Relaxed structures from a DFT study of the aqueous cleavage of the Si-H bond of SiH(SiH3)2-H (a cluster model of silicon) by water (helped by HF); 3 further explicit waters

They can include metastable forms and fragments. Learned potentials proposed many of the starting structures.

The reactants' complex (1 F, 17 H, 4 O and 3 Si atoms, singlet), relaxed in B3LYP-D4 in a continuum of water:
25
pbc="F F F"
Si -0.142 -2.428 -1.663
Si -0.086 -1.798 0.597
Si 2.137 -1.665 1.339
H -0.776 -0.498 0.787
O 1.096 1.852 1.482
F -1.172 2.276 2.145
O 1.199 1.44 -1.131
O -2.943 1.447 0.224
O -1.356 1.134 -1.988
H 0.694 -1.509 -2.479
H 0.405 -3.804 -1.808
H -1.527 -2.417 -2.202
H -0.806 -2.822 1.405
H 2.221 -1.174 2.74
H 2.757 -3.017 1.282
H 2.926 -0.758 0.466
H 1.156 1.687 0.493
H 1.66 2.622 1.659
H -0.195 2.106 1.857
H 0.275 1.309 -1.473
H 1.681 0.635 -1.372
H -3.297 0.589 0.504
H -2.335 1.715 0.947
H -1.952 1.246 -1.205
H -1.619 1.832 -2.607

The products' complex (1 F, 17 H, 4 O and 3 Si atoms, singlet), relaxed in B3LYP-D4 in a continuum of water:
25
pbc="F F F"
Si 1.495 -0.503 1.852
Si 1.851 -0.196 -0.454
Si 1.597 2.066 -1.043
H -1.179 2.61 2.307
O -1.33 0.306 -2.349
F -2.454 -1.563 1.086
O 0.788 -1.108 -1.366
O -2.346 0.622 0.097
O -0.509 -3.056 -0.114
H 2.433 0.372 2.606
H 1.741 -1.914 2.257
H 0.105 -0.142 2.23
H 3.252 -0.604 -0.766
H 0.266 2.58 -0.629
H 2.647 2.864 -0.352
H 1.745 2.264 -2.51
H -0.567 -0.278 -2.118
H -1.896 -0.224 -2.93
H -2.394 -0.617 0.673
H -0.678 2.766 1.755
H 0.342 -1.881 -0.913
H -1.728 1.2 0.575
H -1.985 0.539 -0.834
H -1.211 -2.584 0.385
H 0.016 -3.519 0.557

An intermediate (1 F, 17 H, 4 O and 3 Si atoms, singlet), relaxed in B3LYP-D4 in a continuum of water:
25
pbc="F F F"
Si -0.417 -1.49 -0.817
Si -1.299 0.687 -0.741
Si 0.174 2.451 -1.209
H -0.688 0.774 0.775
O 0.995 0.272 2.351
F -4.082 -0.652 -2.759
O 0.383 -2.071 3.221
O -2.12 0.663 -2.439
O 3.133 0.133 0.934
H 1.064 -1.441 -0.639
H -0.676 -2.246 -2.076
H -0.941 -2.325 0.305
H -2.653 0.925 -0.167
H 1.55 2.086 -0.764
H 0.275 2.869 -2.638
H -0.209 3.669 -0.435
H 3.001 -0.577 0.283
H 0.246 0.518 1.691
H -3.212 -0.079 -2.624
H 0.02 -2.603 2.493
H 1.15 -2.575 3.542
H 0.777 -0.668 2.701
H -1.516 0.521 -3.185
H 1.857 0.213 1.794
H 3.187 0.945 0.401
